Relaxed surfaces of Li2CdSiTe3Se (Cm)

Miller indices refer to the conventional cell with roughly a = 8.6 Å, b = 8.7 Å, c = 7.3 Å, beta = 125.8°. A slab's termination, or an adsorbate's site, needn't be the most stable one. Unless it was free, the lattice is the bulk crystal's, which may come from another functional.

A (100) slab (3 Cd, 6 Li, 3 Se, 3 Si and 9 Te atoms), relaxed in r2SCAN+rVV10 with the first 12 atoms held:
24
Lattice="7.2109 0 0 0 8.5725 0 0 0 24.582" pbc="T T F"
Te 3.982 0 10.484
Te 0.078 2.344 10.644
Te 0.078 6.228 10.644
Se 3.564 4.286 10.726
Si 1.41 4.286 11.442
Cd 1.347 0 11.503
Li 4.789 2.318 11.483
Li 4.789 6.254 11.483
Te 1.607 4.286 13.938
Te 4.914 1.942 14.098
Te 4.914 6.63 14.098
Se 1.189 0 14.18
Te 2.833 1.936 6.786
Te 2.833 6.637 6.786
Se 6.126 0 7.173
Si 4.028 0 7.941
Li 0.376 1.781 7.979
Li 0.376 6.792 7.979
Cd 3.248 4.286 8.125
Cd 6.158 4.286 14.502
Si 6.312 0 15.108
Li 2.375 1.897 15.178
Li 2.375 6.675 15.178
Te 6.577 0 17.459

A (110) slab (6 Cd, 12 Li, 6 Se, 6 Si and 18 Te atoms), relaxed in r2SCAN+rVV10 with the first 22 atoms held:
48
Lattice="7.2109 0 0 -2.4606 11.0092 0 0 0 30.5161" pbc="T T F"
Te -0.854 3.956 11.776
Te 1.522 9.46 11.776
Cd 3.722 3.316 12.569
Cd -1.114 8.821 12.569
Te 0.078 0.176 13.37
Te 2.453 5.681 13.37
Li -0.047 5.134 14.008
Li 2.328 10.639 14.008
Se 3.564 1.637 14.653
Se -1.272 7.141 14.653
Si 1.41 1.187 15.211
Si 3.785 6.692 15.211
Te 0.078 3.201 15.808
Te 2.453 8.705 15.808
Li 4.789 2.694 16.477
Li -0.047 8.199 16.477
Te 3.982 5.126 17.154
Te -0.854 10.631 17.154
Cd 1.347 4.487 17.947
Cd 3.722 9.992 17.947
Te 4.914 1.347 18.749
Te 0.078 6.851 18.749
Te 0.699 10.472 7.492
Te 5.096 4.673 7.559
Cd 4.66 1.994 7.789
Li -1.852 9.677 8.465
Li 2.583 4.271 8.608
Se 1.088 6.11 9.055
Se 6.195 0.442 9.354
Si -0.939 5.489 9.73
Si 1.536 10.957 9.799
Te 4.934 7.593 10.239
Te 2.654 2.065 10.311
Li 2.379 7.006 10.963
Li 0.156 1.609 11.137
Li 4.721 6.372 19.402
Li 2.311 0.695 19.541
Se 1.225 2.879 20.012
Se 3.452 8.484 20.226
Si 6.265 2.534 20.633
Si 1.276 7.765 20.747
Te 4.848 4.467 21.311
Te -0.269 9.679 21.432
Cd 2.24 10.697 21.656
Li 2.272 4.037 21.915
Li 4.252 7.084 22.326
Te 6.632 1.186 22.716
Te 1.597 6.479 22.832

A (110) slab (8 Cd, 16 Li, 8 Se, 8 Si and 24 Te atoms), relaxed in r2SCAN+rVV10 with the first 22 atoms held:
64
Lattice="7.2109 0 0 -2.4606 11.0092 0 0 0 35.8948" pbc="T T F"
Se 3.564 1.637 14.653
Se -1.272 7.141 14.653
Si 1.41 1.187 15.211
Si 3.785 6.692 15.211
Te 0.078 3.201 15.808
Te 2.453 8.705 15.808
Li 4.789 2.694 16.477
Li -0.047 8.199 16.477
Te 3.982 5.126 17.154
Te -0.854 10.631 17.154
Cd 1.347 4.487 17.947
Cd 3.722 9.992 17.947
Te 4.914 1.347 18.749
Te 0.078 6.851 18.749
Li 2.414 0.8 19.387
Li 4.789 6.305 19.387
Se 1.189 2.807 20.032
Se 3.564 8.312 20.032
Si 6.245 2.358 20.59
Si 1.41 7.862 20.59
Te 4.914 4.371 21.186
Te 0.078 9.876 21.186
Te 4.957 4.623 7.411
Te 0.672 10.446 7.487
Cd 4.608 1.957 7.823
Li -1.908 9.737 8.362
Li 2.472 4.173 8.552
Se 1.016 6.1 8.781
Se 6.149 0.41 9.385
Si -1.014 5.527 9.488
Si 1.493 10.876 9.815
Te 4.836 7.602 10.038
Te 2.675 2.021 10.364
Li 2.304 6.903 10.744
Li 0.128 1.662 11.106
Te -0.859 4.074 11.557
Te 1.435 9.265 11.713
Cd -1.285 8.694 12.429
Cd 3.796 3.351 12.588
Te 0.11 0.178 13.309
Te 2.502 5.737 13.275
Li -0.025 5.129 13.911
Li 2.306 10.604 13.905
Li 2.395 3.764 22.003
Li 4.775 9.33 21.954
Te 6.459 0.824 22.588
Te 1.613 6.304 22.558
Cd -1.027 5.665 23.341
Cd 3.802 0.198 23.369
Te 4.871 7.949 24.256
Te 2.558 2.538 24.476
Li 2.304 7.427 24.921
Li -0.115 1.85 25.052
Se 6.117 4.087 25.481
Se 1.096 9.628 25.596
Si -1.053 8.904 26.194
Si 3.995 3.75 26.258
Te 4.618 10.807 26.91
Te 2.595 5.676 26.987
Cd 2.407 0.828 27.121
Li -0.005 5.223 27.384
Li 2.036 8.419 27.765
Te 4.351 2.289 28.265
Te -0.621 7.681 28.297
